Relaxed structures from a DFT study of As on In's site at the I2 stacking fault on (0001) in InN (P63mc)

They can include metastable forms and reference structures, such as a clean host or a free molecule. Learned potentials proposed many of the starting structures, and made any amorphous part.

A guest at one site (AsIn95N96), relaxed in r2SCAN:
192
Lattice="10.6427 -6.1446 0 0 12.2892 0 -1.7738 -1.0241 22.9259" pbc="T T T"
N 5.32 -3.074 2.158
N 8.864 -3.072 2.159
N -0.002 0.001 2.153
N 3.545 0 2.159
N 7.092 0.001 2.157
N 1.771 3.073 2.159
N 5.319 3.073 2.161
N 8.869 3.073 2.161
N -0.004 6.147 2.158
N 3.545 6.144 2.157
N 7.093 6.147 2.161
N 1.77 9.215 2.159
In 8.87 -5.12 2.847
In 3.545 -2.05 2.842
In 7.091 -2.045 2.847
In 1.77 1.024 2.844
In 5.319 1.024 2.845
In 8.864 1.024 2.849
In -0.004 4.098 2.842
In 3.545 4.098 2.845
In 7.094 4.098 2.845
In 1.773 7.167 2.847
In 5.317 7.167 2.849
In 0 10.245 2.847
N 8.876 -5.12 5.027
N 3.545 -2.05 5.02
N 7.089 -2.039 5.027
N 1.774 1.026 5.024
N 5.316 1.026 5.024
N 8.858 1.024 5.028
N -0.004 4.098 5.02
N 3.545 4.094 5.024
N 7.095 4.098 5.022
N 1.776 7.162 5.027
N 5.314 7.162 5.028
N 0.002 10.25 5.027
In 5.318 -3.077 5.7
In 8.862 -3.068 5.699
In 0.007 0.006 5.72
In 3.545 -0.004 5.694
In 7.083 0.006 5.72
In 1.767 3.075 5.695
In 5.322 3.075 5.694
In 8.871 3.076 5.7
In -0.007 6.147 5.7
In 3.545 6.134 5.72
In 7.098 6.147 5.7
In 1.772 9.212 5.699
N 5.314 -3.088 7.876
N 8.852 -3.062 7.876
N 0.032 0.02 7.919
N 3.543 -0.01 7.884
N 7.055 0.021 7.919
N 1.762 3.076 7.884
N 5.325 3.077 7.884
N 8.877 3.082 7.876
N -0.019 6.149 7.876
N 3.543 6.102 7.92
N 7.106 6.15 7.876
N 1.773 9.2 7.876
In 8.874 -5.108 8.563
In 3.544 -2.068 8.553
In 7.075 -2.047 8.563
In 1.808 1.046 8.563
In 5.279 1.046 8.562
In 8.856 1.037 8.563
In -0.021 4.106 8.553
In 3.544 4.052 8.562
In 7.109 4.106 8.553
In 1.763 7.154 8.563
In 5.324 7.154 8.563
In 0.012 10.242 8.563
N 8.909 -5.103 10.744
N 3.545 -2.055 10.732
N 7.057 -2.019 10.744
N 8.824 1.041 10.744
N -0.009 4.1 10.732
N 7.099 4.1 10.731
N 1.779 7.124 10.744
N 5.312 7.124 10.744
N 0.033 10.27 10.744
N 2.025 1.171 10.843
N 5.065 1.172 10.843
N 3.545 3.804 10.843
In 7.093 -4.096 11.44
In 8.851 -1.015 11.444
In 8.882 5.13 11.444
In -0.002 8.193 11.44
In 3.545 8.176 11.444
In 1.809 -1.02 11.461
In 5.281 -1.021 11.461
As 3.546 2.049 11.452
In 0.019 2.08 11.461
In 7.072 2.081 11.461
In 1.755 5.087 11.461
In 5.336 5.087 11.461
N 3.547 2.05 13.31
N 7.094 -4.095 13.604
N 1.769 -1.012 13.609
N 5.325 -1.012 13.609
N 8.876 -1.027 13.608
N 0.006 2.041 13.609
N 7.088 2.041 13.609
N 1.784 5.12 13.609
N 5.31 5.12 13.609
N 8.861 5.118 13.608
N -0.001 8.194 13.604
N 3.547 8.203 13.608
In 5.323 -3.072 14.323
In 8.866 -3.072 14.323
In -0.014 -0.006 14.327
In 3.547 -0.011 14.283
In 7.108 -0.006 14.327
In 1.762 3.08 14.284
In 5.332 3.08 14.283
In 8.871 3.073 14.322
In -0.001 6.149 14.323
In 7.095 6.149 14.322
In 3.547 6.162 14.327
In 1.771 9.217 14.323
N 3.548 0.025 16.432
N 1.794 3.063 16.432
N 5.302 3.063 16.432
N 5.322 -3.066 16.479
N 8.873 -3.072 16.479
N -0.002 0.001 16.48
N 7.098 0.001 16.48
N 8.866 3.073 16.479
N 0.004 6.144 16.479
N 3.548 6.149 16.48
N 7.092 6.144 16.479
N 1.775 9.224 16.479
In 7.095 -4.094 17.187
In 1.778 -1.016 17.175
In 5.318 -1.016 17.175
In 8.872 -1.024 17.189
In 0.007 2.05 17.175
In 3.548 2.05 17.197
In 7.088 2.05 17.175
In 1.778 5.116 17.175
In 5.318 5.116 17.175
In 8.866 5.121 17.189
In 0 8.195 17.187
In 3.548 8.198 17.189
N 7.094 -4.095 19.348
N 1.777 -1.02 19.337
N 5.315 -1.02 19.337
N 8.867 -1.023 19.349
N 3.546 2.049 19.349
N 0.003 2.052 19.337
N 7.088 2.052 19.337
N 1.773 5.115 19.337
N 5.319 5.115 19.337
N 8.868 5.122 19.349
N -0.002 8.194 19.348
N 3.546 8.193 19.349
In 5.32 -3.069 20.047
In 8.87 -3.072 20.048
In 0.001 0.003 20.044
In 7.091 0.003 20.044
In 8.865 3.072 20.047
In 0.001 6.144 20.047
In 3.546 6.143 20.044
In 7.091 6.145 20.047
In 1.772 9.22 20.048
In 3.546 0 20.055
In 1.772 3.074 20.055
In 5.321 3.074 20.056
N 5.32 -3.069 22.214
N 8.869 -3.071 22.216
N 0 0.002 22.211
N 3.546 0.002 22.219
N 7.093 0.002 22.212
N 1.773 3.073 22.219
N 5.321 3.074 22.221
N 8.867 3.072 22.214
N 0 6.145 22.214
N 3.547 6.145 22.212
N 7.093 6.146 22.214
N 1.773 9.219 22.216
In 8.868 -7.167 22.906
In 7.093 -4.095 22.911
In 1.771 -1.023 22.912
In 5.321 -1.023 22.912
In 8.867 -1.022 22.91
In -0.002 2.048 22.912
In 3.546 2.05 22.915
In 7.095 2.048 22.915
In 1.773 5.123 22.912
In 5.32 5.124 22.915
In -0.002 8.193 22.911
In 3.547 8.193 22.91

A guest at one site (AsIn95N96), relaxed in r2SCAN:
192
Lattice="10.6427 -6.1446 0 0 12.2892 0 -1.7738 -1.0241 22.9259" pbc="T T T"
N 5.314 -3.071 2.166
N 8.87 -3.074 2.17
N -0.008 -0.003 2.152
N 3.55 -0.002 2.154
N 7.09 0.004 2.166
N 1.772 3.078 2.154
N 5.316 3.071 2.172
N 8.872 3.073 2.166
N -0.004 6.14 2.166
N 3.547 6.14 2.166
N 7.096 6.149 2.166
N 1.771 9.221 2.17
In 7.092 -2.047 2.838
In 1.771 1.024 2.795
In 8.867 1.025 2.846
In 7.095 4.098 2.838
In 1.772 7.168 2.838
In 5.319 7.169 2.846
In 8.871 -5.122 2.85
In 3.545 -2.043 2.85
In 5.315 1.022 2.851
In 0.002 4.094 2.85
In 3.541 4.094 2.851
In -0.002 10.247 2.85
N 8.89 -5.127 5.046
N 3.541 -2.024 5.046
N 7.093 -2.047 5.016
N 1.772 1.025 4.971
N 5.298 1.017 5.046
N 8.868 1.025 5.028
N 0.016 4.081 5.046
N 3.529 4.082 5.046
N 7.095 4.098 5.016
N 1.772 7.169 5.016
N 5.32 7.17 5.028
N 0.003 10.265 5.046
In 5.318 -3.067 5.699
In 8.861 -3.068 5.697
In 0.034 0.021 5.692
In 3.51 0.022 5.691
In 7.089 -0.001 5.699
In 1.772 3.031 5.691
In 5.326 3.077 5.697
In 8.869 3.078 5.699
In 0.002 6.142 5.699
In 3.542 6.142 5.699
In 7.098 6.144 5.699
In 1.772 9.21 5.697
N 8.859 -3.07 7.868
N 5.285 -3.041 7.874
N 7.049 0.011 7.874
N 5.324 3.075 7.868
N 8.897 3.103 7.874
N 0.007 6.101 7.874
N 3.533 6.101 7.874
N 7.134 6.156 7.874
N 1.77 9.209 7.868
N 0.252 0.147 7.963
N 3.288 0.147 7.962
N 1.77 2.777 7.962
In 8.886 -5.092 8.582
In 3.508 -2.045 8.582
In 7.079 -2.041 8.576
As 1.771 1.024 8.574
In 8.866 1.024 8.56
In 5.297 1.053 8.582
In -0.018 4.063 8.582
In 3.559 4.064 8.582
In 7.105 4.104 8.576
In 1.77 7.153 8.576
In 5.318 7.169 8.56
In 0.032 10.244 8.582
N 1.772 1.024 10.43
N 8.874 -5.132 10.73
N 7.102 -2.053 10.738
N 3.552 -2.035 10.73
N 5.312 1.013 10.73
N 8.867 1.025 10.725
N 0.012 4.096 10.73
N 3.532 4.096 10.73
N 7.084 4.092 10.738
N 1.772 7.18 10.738
N 5.319 7.169 10.725
N -0.009 10.254 10.73
In 7.091 -4.101 11.45
In 1.772 -1.039 11.406
In 8.87 -1.019 11.449
In 7.095 2.044 11.449
In -0.015 2.056 11.406
In 3.559 2.056 11.405
In 5.316 5.125 11.449
In -0.007 8.194 11.45
In 3.551 8.194 11.449
In 5.334 -1.032 11.458
In 1.772 5.138 11.458
In 8.853 5.113 11.459
N 7.101 -4.101 13.611
N 1.773 -0.996 13.558
N 5.326 -1.025 13.616
N 8.877 -1.025 13.611
N 0.023 2.036 13.558
N 3.524 2.036 13.558
N 7.088 2.043 13.611
N 1.773 5.127 13.616
N 5.312 5.12 13.611
N 8.864 5.119 13.616
N -0.003 8.203 13.611
N 3.549 8.203 13.611
In 5.329 -3.073 14.327
In 8.882 -3.078 14.307
In -0.004 0 14.313
In 3.551 0 14.313
In 7.101 -0.004 14.328
In 1.774 3.078 14.313
In 5.308 3.066 14.306
In 8.861 3.071 14.328
In 7.089 6.141 14.328
In 0.001 6.154 14.327
In 3.546 6.154 14.328
In 1.774 9.234 14.307
N 5.325 -3.07 16.487
N 8.877 -3.074 16.47
N 0.002 0.003 16.473
N 3.547 0.003 16.473
N 7.098 0 16.488
N 1.775 3.073 16.473
N 5.314 3.07 16.469
N 8.866 3.074 16.488
N 0.002 6.149 16.487
N 3.547 6.149 16.488
N 7.094 6.144 16.488
N 1.775 9.228 16.47
In 7.1 -4.094 17.184
In 1.774 -1.019 17.187
In 5.321 -1.022 17.186
In 8.872 -1.026 17.185
In 0.003 2.049 17.187
In 3.546 2.049 17.186
In 7.09 2.05 17.185
In 1.774 5.122 17.186
In 5.318 5.118 17.185
In 8.87 5.123 17.185
In 0.002 8.198 17.184
In 3.546 8.199 17.185
N 7.094 -4.094 19.351
N 1.773 -1.022 19.353
N 5.319 -1.023 19.353
N 8.868 -1.024 19.353
N 0 2.049 19.353
N 3.547 2.049 19.352
N 7.091 2.049 19.353
N 1.772 5.121 19.353
N 5.319 5.119 19.353
N 8.869 5.122 19.353
N 0 8.194 19.351
N 3.546 8.195 19.353
In 8.867 -3.071 20.049
In 3.548 0.002 20.049
In 7.094 0.001 20.049
In 1.774 3.074 20.049
In 8.868 3.072 20.045
In 3.546 6.146 20.048
In 7.093 6.146 20.045
In 1.773 9.217 20.049
In 5.321 -3.071 20.05
In -0.001 0.001 20.051
In 5.32 3.073 20.054
In -0.001 6.146 20.05
N 5.321 -3.071 22.226
N 8.866 -3.07 22.221
N 0 0.001 22.225
N 3.549 0.003 22.221
N 7.095 0.001 22.223
N 1.776 3.074 22.221
N 5.32 3.073 22.229
N 8.869 3.071 22.218
N 0 6.146 22.226
N 3.547 6.146 22.223
N 7.092 6.148 22.218
N 1.773 9.216 22.221
In 7.095 -4.096 22.914
In 1.777 -1.025 22.902
In 5.321 -1.022 22.912
In 8.867 -1.024 22.912
In 3.546 2.049 22.916
In 7.096 2.049 22.912
In -0.001 2.054 22.902
In 1.774 5.121 22.912
In 5.321 5.124 22.912
In 8.863 5.119 22.9
In -0.001 8.195 22.914
In 3.545 8.194 22.912

A guest at one site (AsIn95N96), relaxed in r2SCAN:
192
Lattice="10.6427 -6.1446 0 0 12.2892 0 -1.7738 -1.0241 22.9259" pbc="T T T"
N 5.319 -3.074 2.149
N 8.869 -3.076 2.148
N 5.321 3.069 2.147
N -0.001 6.139 2.15
N 1.773 9.215 2.148
N 0 -0.003 2.157
N 3.547 -0.002 2.156
N 7.094 -0.002 2.152
N 1.774 3.068 2.156
N 8.871 3.07 2.151
N 3.548 6.14 2.152
N 7.096 6.143 2.151
In 3.546 -2.052 2.848
In 7.094 -2.052 2.844
In 5.321 1.024 2.849
In 8.87 1.021 2.846
In -0.001 4.093 2.848
In 3.549 4.093 2.849
In 7.096 4.094 2.843
In 1.772 7.166 2.844
In 5.322 7.167 2.846
In 8.868 -5.122 2.851
In 1.774 1.021 2.854
In 0.001 10.237 2.851
N 8.869 -5.123 5.023
N 7.094 -2.053 5.017
N 3.545 -2.05 5.019
N 1.774 1.022 5.025
N 5.321 1.025 5.021
N 8.872 1.021 5.018
N 0 4.091 5.019
N 3.55 4.092 5.021
N 7.098 4.095 5.015
N 1.771 7.166 5.017
N 5.323 7.169 5.018
N 0.001 10.238 5.023
In 5.317 -3.072 5.709
In 8.868 -3.074 5.709
In -0.001 -0.003 5.709
In 3.549 -0.003 5.709
In 7.096 -0.003 5.699
In 1.774 3.071 5.71
In 5.327 3.073 5.711
In 8.868 3.069 5.707
In 0 6.137 5.709
In 3.547 6.143 5.699
In 7.094 6.141 5.707
In 1.774 9.213 5.709
N 5.307 -3.068 7.888
N 8.865 -3.075 7.887
N -0.002 -0.004 7.889
N 3.549 -0.002 7.887
N 7.094 -0.004 7.871
N 1.775 3.07 7.887
N 5.334 3.077 7.889
N 8.868 3.066 7.886
N -0.001 6.126 7.888
N 3.546 6.141 7.871
N 7.091 6.143 7.886
N 1.772 9.21 7.887
In 8.864 -5.122 8.562
In 3.536 -2.045 8.584
In 7.087 -2.047 8.562
In 1.776 1.023 8.562
In 5.328 1.025 8.561
In 8.867 1.013 8.561
In -0.001 4.081 8.584
In 3.554 4.098 8.562
In 7.105 4.099 8.584
In 1.773 7.157 8.562
In 5.313 7.169 8.561
In -0.001 10.234 8.562
N 7.079 -2.044 10.745
N 5.335 1.031 10.744
N 8.87 1.004 10.744
N 3.563 4.101 10.744
N 1.772 7.148 10.745
N 5.307 7.176 10.744
N 8.861 -5.119 10.758
N 3.511 -2.03 10.791
N 1.781 1.026 10.758
N 0 4.051 10.791
N 7.131 4.115 10.791
N 0 10.229 10.759
In 7.076 -4.088 11.425
In 1.736 -1.005 11.442
In 5.312 -1.013 11.44
In 8.862 -1.042 11.44
In 0 2.002 11.442
In 7.112 2.047 11.44
In 3.567 2.057 11.425
In 1.781 5.102 11.44
In 5.331 5.132 11.44
In 8.907 5.14 11.443
In 0 8.168 11.425
In 3.531 8.192 11.44
N 7.084 -4.091 13.603
N 8.876 -1.074 13.621
N 5.278 -1.007 13.621
N 3.561 2.054 13.603
N 7.135 2.075 13.621
N 1.77 5.071 13.622
N 5.367 5.138 13.621
N 0.001 8.177 13.603
N 3.51 8.22 13.621
N 1.522 -0.879 13.724
N 0.002 1.754 13.724
N 9.124 5.265 13.725
In 5.303 -3.063 14.317
In 8.846 -3.112 14.335
As 0.002 -0.001 14.332
In 3.529 0.038 14.334
In 7.097 -0.002 14.312
In 1.8 3.033 14.334
In 5.343 3.082 14.317
In 8.915 3.069 14.334
In 0.002 6.12 14.317
In 3.549 6.143 14.312
In 7.118 6.182 14.334
In 1.731 9.213 14.335
N 0.003 -0.001 16.187
N 5.321 -3.071 16.476
N 8.87 -3.083 16.478
N 3.544 0.006 16.478
N 7.098 -0.001 16.472
N 1.779 3.062 16.478
N 5.328 3.073 16.476
N 8.881 3.074 16.478
N 0.003 6.14 16.476
N 3.551 6.144 16.472
N 7.105 6.15 16.478
N 1.767 9.219 16.478
In 1.788 -1.031 17.147
In 0.003 2.06 17.147
In 8.86 5.113 17.146
In 7.086 -4.091 17.198
In 5.327 -1.025 17.183
In 8.87 -1.023 17.184
In 7.097 2.045 17.183
In 3.562 2.054 17.198
In 1.778 5.122 17.183
In 5.321 5.12 17.183
In 0.003 8.178 17.198
In 3.551 8.189 17.184
N 7.094 -4.097 19.348
N 1.755 -1.015 19.295
N 5.318 -1.024 19.34
N 8.87 -1.031 19.341
N 0.001 2.024 19.295
N 3.55 2.047 19.348
N 7.099 2.048 19.341
N 1.774 5.114 19.34
N 5.326 5.12 19.341
N 8.889 5.129 19.295
N 0.001 8.188 19.348
N 3.545 8.193 19.341
In 8.874 -3.08 20.039
In 3.542 -0.003 20.039
In 7.096 -0.002 20.049
In 1.77 3.065 20.039
In 8.872 3.077 20.039
In 3.548 6.142 20.049
In 7.103 6.141 20.039
In 1.772 9.221 20.039
In 5.319 -3.072 20.053
In 0.001 -0.002 20.06
In 5.326 3.072 20.053
In 0.001 6.138 20.053
N 5.323 -3.074 22.212
N 8.876 -3.078 22.2
N 0.001 -0.002 22.211
N 3.544 -0.005 22.2
N 7.097 -0.002 22.21
N 1.77 3.068 22.2
N 5.323 3.071 22.212
N 8.871 3.077 22.2
N 0.002 6.143 22.212
N 3.549 6.143 22.21
N 7.102 6.14 22.2
N 1.775 9.222 22.2
In 7.099 -4.1 22.906
In 1.776 -1.026 22.919
In 5.321 -1.025 22.911
In 0.001 2.047 22.918
In 3.546 2.045 22.906
In 7.099 2.047 22.91
In -1.773 5.116 22.909
In 1.775 5.116 22.911
In 5.325 5.12 22.91
In 0.001 8.194 22.906
In 3.546 8.192 22.909
In -1.773 11.263 22.919

A guest at one site (AsIn95N96), relaxed in r2SCAN:
192
Lattice="10.6427 -6.1446 0 0 12.2892 0 -1.7738 -1.0241 22.9259" pbc="T T T"
N 0.001 -0.001 2.111
N 5.325 -3.075 2.152
N 8.875 -3.097 2.183
N 3.526 0.006 2.183
N 7.096 -0.001 2.166
N 1.77 3.048 2.183
N 5.319 3.069 2.153
N 8.887 3.087 2.183
N 0.001 6.147 2.152
N 3.548 6.144 2.166
N 7.118 6.151 2.183
N 1.757 9.232 2.183
In 8.905 -5.142 2.83
In 3.557 -2.054 2.83
In 7.099 -2.054 2.837
In 1.74 1.003 2.83
In 5.317 1.023 2.837
In 8.873 1.028 2.837
In 0.001 4.105 2.83
In 3.546 4.091 2.837
In 7.088 4.091 2.829
In 1.772 7.172 2.836
In 5.328 7.168 2.837
In 0.001 10.281 2.83
N 3.563 -2.056 5
N 7.133 -2.08 5.012
N 5.278 1.008 5.012
N 8.88 1.07 5.012
N 0.002 4.111 5
N 3.514 4.065 5.012
N 7.084 4.088 5
N 1.766 7.215 5.012
N 5.369 7.153 5.012
N 9.126 -5.268 5.103
N 1.521 0.876 5.103
N 0.002 10.535 5.103
In 5.341 -3.083 5.71
In 8.914 -3.071 5.717
As 0.001 -0.001 5.714
In 3.529 -0.038 5.717
In 7.097 -0.001 5.694
In 1.733 3.073 5.717
In 5.305 3.061 5.71
In 8.847 3.108 5.717
In 3.549 6.144 5.694
In 7.117 6.106 5.717
In 0.002 6.165 5.71
In 1.799 9.253 5.717
N 0 -0.002 7.567
N 5.326 -3.077 7.868
N 8.879 -3.077 7.861
N 3.54 -0.01 7.861
N 7.095 -0.002 7.854
N 1.763 3.068 7.861
N 5.316 3.068 7.868
N 8.866 3.081 7.861
N 0 6.148 7.868
N 3.547 6.143 7.854
N 7.102 6.135 7.861
N 1.776 9.226 7.861
In 8.856 -5.115 8.532
In 1.787 1.03 8.532
In 0 10.224 8.532
In 3.559 -2.057 8.589
In 7.097 -2.046 8.573
In 5.324 1.019 8.573
In 8.865 1.022 8.573
In 0 4.108 8.589
In 3.546 4.099 8.573
In 7.083 4.088 8.59
In 1.778 7.167 8.573
In 5.319 7.164 8.573
N 8.894 -5.135 10.684
N 3.554 -2.052 10.744
N 7.105 -2.052 10.734
N 1.752 1.01 10.684
N 5.316 1.017 10.735
N 8.868 1.032 10.734
N 0.001 4.101 10.744
N 3.54 4.093 10.735
N 7.091 4.092 10.744
N 1.777 7.177 10.734
N 5.329 7.161 10.734
N 0.001 10.267 10.684
In 7.109 -4.104 11.435
In 1.779 -1.027 11.442
In 3.537 2.04 11.434
In 0.002 2.051 11.442
In 8.867 5.118 11.442
In 0.002 8.206 11.435
In 5.33 -1.03 11.457
In 8.871 -1.016 11.457
In 7.089 2.043 11.457
In 1.775 5.128 11.457
In 5.315 5.115 11.457
In 3.557 8.188 11.457
N 7.107 -4.102 13.602
N 1.775 -1.023 13.606
N 5.327 -1.027 13.622
N 8.873 -1.02 13.621
N 0.003 2.046 13.606
N 3.541 2.042 13.601
N 7.094 2.047 13.622
N 1.776 5.124 13.622
N 5.321 5.118 13.622
N 8.874 5.122 13.606
N 0.003 8.203 13.602
N 3.554 8.191 13.621
In 5.332 -3.077 14.322
In 8.875 -3.071 14.321
In 0.003 0 14.321
In 3.551 -0.002 14.322
In 7.098 -0.001 14.332
In 1.775 3.073 14.322
In 5.315 3.067 14.321
In 8.87 3.074 14.322
In 3.55 6.145 14.332
In 7.099 6.142 14.322
In 0.003 6.154 14.322
In 1.78 9.218 14.321
N 5.327 -3.073 16.49
N 8.874 -3.071 16.488
N 0.004 0.001 16.489
N 3.552 0.001 16.489
N 7.099 -0.001 16.497
N 1.778 3.073 16.489
N 5.321 3.07 16.489
N 8.873 3.073 16.489
N 0.004 6.148 16.49
N 3.551 6.146 16.497
N 7.099 6.145 16.489
N 1.779 9.218 16.488
In 7.101 -4.096 17.185
In 1.778 -1.024 17.185
In 5.324 -1.025 17.187
In 8.874 -1.024 17.19
In 0.003 2.049 17.185
In 3.549 2.047 17.191
In 7.096 2.049 17.184
In 1.776 5.121 17.187
In 5.324 5.118 17.184
In 8.873 5.121 17.186
In 0.005 8.195 17.185
In 3.552 8.194 17.19
N 7.099 -4.095 19.358
N 1.777 -1.026 19.357
N 5.323 -1.025 19.361
N 8.872 -1.025 19.365
N 0.001 2.05 19.357
N 3.549 2.047 19.366
N 7.094 2.048 19.357
N 1.775 5.12 19.361
N 5.322 5.118 19.357
N 8.871 5.12 19.36
N 0.005 8.192 19.358
N 3.55 8.193 19.365
In 5.326 -3.073 20.05
In 0.006 0.002 20.039
In 3.549 -0.003 20.05
In 7.096 0.001 20.048
In 1.774 3.072 20.05
In 8.871 3.068 20.038
In 0.004 6.146 20.05
In 3.551 6.142 20.048
In 7.094 6.146 20.038
In 8.872 -3.074 20.052
In 5.324 3.072 20.052
In 1.775 9.217 20.052
N 5.33 -3.073 22.23
N 8.872 -3.076 22.234
N 0.007 0.003 22.217
N 3.547 -0.005 22.23
N 7.096 0.005 22.228
N 1.771 3.072 22.23
N 5.327 3.074 22.234
N 8.872 3.067 22.217
N 0.005 6.15 22.23
N 3.554 6.14 22.228
N 7.093 6.147 22.217
N 1.773 9.219 22.234
In 7.098 -4.102 22.913
In 1.772 -1.022 22.913
In 5.324 -1.024 22.909
In 0.002 2.043 22.913
In 3.548 2.047 22.901
In 7.102 2.051 22.912
In -1.772 5.123 22.9
In 1.776 5.12 22.909
In 5.328 5.123 22.912
In 8.871 5.12 22.86
In -0.002 8.196 22.913
In 3.552 8.191 22.9

A guest at one site (AsIn95N96), relaxed in r2SCAN:
192
Lattice="10.6427 -6.1446 0 0 12.2892 0 -1.7738 -1.0241 22.9259" pbc="T T T"
N 5.317 -3.073 2.139
N 8.867 -3.074 2.145
N 0.019 0.008 2.093
N 3.527 0.009 2.092
N 7.091 -0.001 2.138
N 1.773 3.047 2.092
N 5.322 3.07 2.145
N 8.872 3.072 2.139
N -0.001 6.137 2.138
N 3.547 6.137 2.138
N 7.098 6.144 2.139
N 1.773 9.212 2.145
In 8.876 -5.124 2.838
In 3.545 -2.044 2.838
In 7.091 -2.049 2.85
In 5.314 1.02 2.838
In 8.868 1.021 2.848
In 0.004 4.088 2.838
In 3.543 4.088 2.838
In 7.098 4.096 2.85
In 1.774 7.162 2.85
In 5.321 7.166 2.848
In 0.002 10.245 2.838
In 1.774 1.021 2.858
N 8.875 -5.125 4.998
N 7.096 -2.05 5.009
N 3.548 -2.044 4.998
N 1.774 1.022 5.009
N 5.317 1.019 4.998
N 8.869 1.022 5.008
N 0.006 4.091 4.998
N 3.543 4.091 4.998
N 7.095 4.094 5.009
N 1.775 7.167 5.009
N 5.321 7.166 5.008
N 0.001 10.245 4.998
In 5.32 -3.074 5.709
In 8.871 -3.076 5.705
In -0.001 -0.003 5.717
In 3.549 -0.003 5.718
In 7.093 -0.001 5.711
In 1.774 3.071 5.718
In 5.318 3.068 5.705
In 8.871 3.071 5.709
In 0 6.141 5.709
In 3.548 6.14 5.711
In 7.097 6.144 5.709
In 1.774 9.217 5.705
N 5.32 -3.075 7.874
N 8.868 -3.075 7.872
N -0.001 -0.003 7.88
N 3.546 -0.003 7.88
N 7.092 -0.002 7.877
N 1.773 3.07 7.88
N 5.318 3.068 7.871
N 8.869 3.069 7.874
N -0.002 6.142 7.874
N 3.547 6.14 7.877
N 7.094 6.143 7.874
N 1.773 9.214 7.872
In 8.867 -5.121 8.576
In 3.547 -2.053 8.575
In 7.094 -2.051 8.575
In 1.773 1.022 8.58
In 5.321 1.023 8.58
In 8.868 1.022 8.576
In -0.002 4.096 8.575
In 3.548 4.093 8.58
In 7.093 4.093 8.57
In 1.772 7.166 8.575
In 5.321 7.166 8.576
In 0 10.236 8.576
N 7.092 4.093 10.748
N 8.868 -5.122 10.752
N 3.55 -2.052 10.751
N 7.094 -2.051 10.754
N 1.774 1.023 10.755
N 5.321 1.024 10.757
N 8.87 1.022 10.755
N -0.001 4.098 10.751
N 3.549 4.093 10.757
N 1.772 7.166 10.754
N 5.322 7.168 10.755
N 0 10.238 10.752
In 1.778 -1.029 11.443
In 0 2.051 11.443
In 8.865 5.116 11.44
In 7.096 -4.098 11.455
In 5.321 -1.025 11.452
In 8.867 -1.027 11.452
In 3.547 2.046 11.457
In 7.097 2.047 11.452
In 1.775 5.118 11.452
In 5.323 5.12 11.452
In 0 8.192 11.455
In 3.546 8.19 11.452
N 7.099 -4.099 13.643
N 1.78 -1.028 13.626
N 5.32 -1.021 13.637
N 8.868 -1.03 13.637
N 3.546 2.046 13.645
N 7.102 2.048 13.637
N 0.001 2.052 13.626
N 1.777 5.115 13.637
N 5.326 5.123 13.637
N 8.866 5.117 13.624
N 0.001 8.195 13.643
N 3.544 8.192 13.637
In 5.321 -3.072 14.315
In 8.875 -3.076 14.327
In 0.001 -0.001 14.275
In 3.545 -0.003 14.327
In 7.097 -0.001 14.322
In 1.771 3.069 14.327
In 5.325 3.073 14.316
In 8.871 3.077 14.326
In 0.001 6.142 14.315
In 3.549 6.144 14.322
In 7.101 6.141 14.326
In 1.775 9.221 14.327
N 5.321 -3.071 16.493
N 8.889 -3.089 16.523
N 0.002 0 16.451
N 3.528 -0.008 16.523
N 7.098 0 16.504
N 1.759 3.056 16.523
N 5.327 3.074 16.493
N 8.877 3.095 16.522
N 0.003 6.141 16.493
N 3.55 6.144 16.505
N 7.12 6.137 16.522
N 1.771 9.239 16.523
In 7.089 -4.093 17.168
In 1.741 -1.004 17.168
In 5.318 -1.025 17.175
In 8.874 -1.029 17.175
In 0.002 2.007 17.168
In 3.558 2.052 17.168
In 7.1 2.052 17.175
In 1.773 5.115 17.175
In 5.329 5.12 17.175
In 8.906 5.14 17.168
In 0.002 8.183 17.168
In 3.547 8.197 17.175
N 7.083 -4.092 19.339
N 3.56 2.053 19.339
N 0 8.177 19.339
N 8.878 -1.073 19.351
N 5.277 -1.011 19.351
N 1.519 -0.879 19.441
N 0 1.752 19.441
N 7.131 2.077 19.351
N 1.765 5.072 19.351
N 5.366 5.134 19.351
N 9.124 5.265 19.441
N 3.512 8.222 19.351
In 5.304 -3.064 20.046
In 7.096 -0.002 20.032
In 5.339 3.08 20.046
In 0 6.123 20.046
In 3.548 6.143 20.032
In 8.847 -3.111 20.055
As 0.001 -0.002 20.051
In 3.528 0.035 20.054
In 1.796 3.034 20.054
In 8.911 3.07 20.055
In 7.116 6.179 20.055
In 1.732 9.214 20.055
N 0.001 -0.002 21.905
N 5.32 -3.072 22.204
N 8.869 -3.084 22.199
N 3.541 0.004 22.199
N 7.097 -0.002 22.193
N 1.777 3.061 22.199
N 5.326 3.072 22.204
N 8.879 3.074 22.2
N 0.002 6.139 22.204
N 3.549 6.143 22.193
N 7.104 6.148 22.2
N 1.766 9.219 22.199
In 7.086 -4.093 22.92
In 1.786 -1.032 22.87
In 5.325 -1.025 22.907
In 8.868 -1.024 22.907
In 7.096 2.043 22.907
In 0.001 2.06 22.87
In 3.559 2.052 22.92
In 1.777 5.12 22.907
In 5.32 5.12 22.907
In 8.859 5.112 22.87
In 0.001 8.179 22.92
In 3.549 8.188 22.907
